Relaxed point defects in MgZn3Te4 (P-4m2)

Each is one defect in a periodic cell, named by the atoms that it adds and removes. Nearby atoms may have rearranged, and its site needn't be the most stable one. Unless it was free, the lattice is the bulk crystal's, which may come from another functional.

One Te vacancy (Mg8Te31Zn24), relaxed in r2SCAN+rVV10:
63
Lattice="8.7044 8.7044 0 -8.7044 8.7044 0 0 17.4088 12.4054" pbc="T T T"
Mg -0.038 8.629 0.007
Mg -0.038 13.131 0.007
Mg -0.21 3.93 0.308
Mg 8.495 9.126 0.308
Te -0.012 6.386 1.671
Te -4.31 10.88 1.66
Te 0.03 10.88 1.664
Te 4.407 10.88 1.67
Te -4.337 15.245 1.693
Te 4.367 15.219 1.693
Te -0.012 15.374 1.671
Zn 7.065 10.88 2.474
Zn -6.528 15.241 3.15
Zn 2.177 15.223 3.15
Zn -2.112 10.88 3.206
Zn 2.228 10.88 3.179
Zn 6.549 15.192 3.236
Zn -2.156 15.273 3.236
Zn 2.64 19.584 3.541
Te -2.132 17.556 4.527
Te -2.132 21.613 4.527
Te -2.18 13.066 4.702
Te 2.175 13.064 4.68
Te -6.53 17.401 4.68
Te 2.165 17.365 4.741
Te 6.525 17.399 4.702
Te 2.165 21.804 4.741
Zn 4.414 13.028 6.113
Zn -4.291 17.436 6.113
Zn 0.004 13.067 6.201
Zn -0.096 17.442 6.176
Zn -0.096 21.727 6.176
Zn 0.004 26.101 6.201
Zn 4.373 17.388 6.256
Zn 4.373 21.781 6.256
Te -0.022 10.88 7.689
Te 4.339 15.196 7.719
Te -4.365 15.269 7.719
Te -0.028 15.263 7.685
Te -4.359 19.584 7.668
Te -0.022 19.584 7.716
Te 4.313 19.584 7.741
Te -0.028 23.906 7.685
Zn -2.178 15.258 9.228
Zn 2.119 15.295 9.239
Zn -6.541 19.584 9.175
Zn -2.212 19.584 9.213
Zn 6.515 19.584 9.209
Zn -2.178 23.911 9.228
Zn 2.119 23.874 9.239
Zn 2.135 19.584 9.275
Te -6.587 21.774 10.678
Te 6.481 21.768 10.712
Te -2.223 26.106 10.712
Te 2.117 26.099 10.678
Te -2.183 17.436 10.755
Te 1.988 17.457 10.841
Te -2.183 21.733 10.755
Te 1.988 21.712 10.841
Mg 4.274 21.8 12.38
Mg -4.43 26.073 12.38
Mg 4.287 26.132 12.379
Mg 4.287 30.446 12.379
